Relaxed crystal structures

Zr3Ni2S2 (I4/mmm), relaxed in r2SCAN:
{"group": "I4/mmm", "cell": {"a": 3.502, "c": 19.059}, "sites": [["Zr", "2a", 0, 0, 0], ["Ni", "4e", 0, 0, 0.433], ["Zr", "4e", 0, 0, 0.1575], ["S", "4e", 0, 0, 0.3094]]}

Hf2Ti3S2 (C2/m), relaxed in r2SCAN:
{"group": "C2/m", "cell": {"a": 9.618, "b": 3.295, "c": 7.968, "beta": 114.07}, "sites": [["Ti", "2a", 0, 0, 0], ["Ti", "4i", 0.1216, 0, 0.4556], ["Hf", "4i", 0.3429, 0, 0.2027], ["S", "4i", 0.6405, 0, 0.241]]}

Ti3Mo2S2 (Imm2), relaxed in r2SCAN:
{"group": "Imm2", "cell": {"a": 3.204, "b": 3.189, "c": 21.073}, "sites": [["Ti", "2a", 0, 0, 0], ["Ti", "2b", 0, 0.5, 0.6322], ["Ti", "2a", 0, 0, 0.2723], ["Mo", "2a", 0, 0, 0.8518], ["Mo", "2a", 0, 0, 0.4195], ["S", "2a", 0, 0, 0.5435], ["S", "2b", 0, 0.5, 0.1808]]}

Ti3Mo2S2 (I4/mmm), relaxed in r2SCAN:
{"group": "I4/mmm", "cell": {"a": 3.225, "c": 22.013}, "sites": [["Ti", "2a", 0, 0, 0], ["Mo", "4e", 0, 0, 0.4302], ["Ti", "4e", 0, 0, 0.1437], ["S", "4e", 0, 0, 0.3136]]}

Th2B3S2 (I4/mmm), relaxed in r2SCAN:
{"group": "I4/mmm", "cell": {"a": 4.067, "c": 29.127}, "sites": [["B", "4e", 0, 0, 0.0425], ["B", "8i", 0.3054, 0, 0], ["S", "4e", 0, 0, 0.1059], ["Th", "4e", 0, 0, 0.2063], ["S", "4e", 0, 0, 0.3066], ["Th", "4e", 0, 0, 0.4392]]}

Zr3Ni2S2 (R-3m), relaxed in r2SCAN:
{"group": "R-3m", "cell": {"a": 3.802, "c": 28.322}, "sites": [["Zr", "3b", 0, 0, 0.5], ["Zr", "6c", 0, 0, 0.0596], ["Ni", "6c", 0, 0, 0.3375], ["S", "6c", 0, 0, 0.2184]]}

Zr3B2S2 (P-6m2), relaxed in r2SCAN:
{"group": "P-6m2", "cell": {"a": 3.329, "c": 10.538}, "sites": [["Zr", "1a", 0, 0, 0], ["Zr", "2g", 0, 0, 0.3417], ["S", "2h", "1/3", "2/3", 0.1677], ["B", "1d", "1/3", "2/3", 0.5], ["B", "1f", "2/3", "1/3", 0.5]]}

Hf2Ti3S2 (P63/mmc), relaxed in r2SCAN:
{"group": "P6_3/mmc", "cell": {"a": 3.251, "c": 27.179}, "sites": [["Ti", "2d", "1/3", "2/3", 0.75], ["Ti", "4f", "1/3", "2/3", 0.0392], ["Hf", "4f", "1/3", "2/3", 0.1655], ["S", "4e", 0, 0, 0.0986]]}

Hf2Ti3S2 (C2/c), relaxed in r2SCAN:
{"group": "C2/c", "cell": {"a": 14.42, "b": 5.118, "c": 6.254, "beta": 97.07}, "sites": [["Hf", "8f", 0.1004, 0.1099, 0.4206], ["Ti", "8f", 0.2285, 0.6223, 0.3032], ["Ti", "4e", 0, 0.6109, 0.25], ["S", "8f", 0.1176, 0.3639, 0.0705]]}

Hf2Ti3S2 (C2/m), relaxed in r2SCAN:
{"group": "C2/m", "cell": {"a": 10.774, "b": 3.232, "c": 7.136, "beta": 111.34}, "sites": [["Ti", "2a", 0, 0, 0], ["Hf", "4i", 0.1182, 0, 0.4406], ["Ti", "4i", 0.3344, 0, 0.1692], ["S", "4i", 0.673, 0, 0.1937]]}
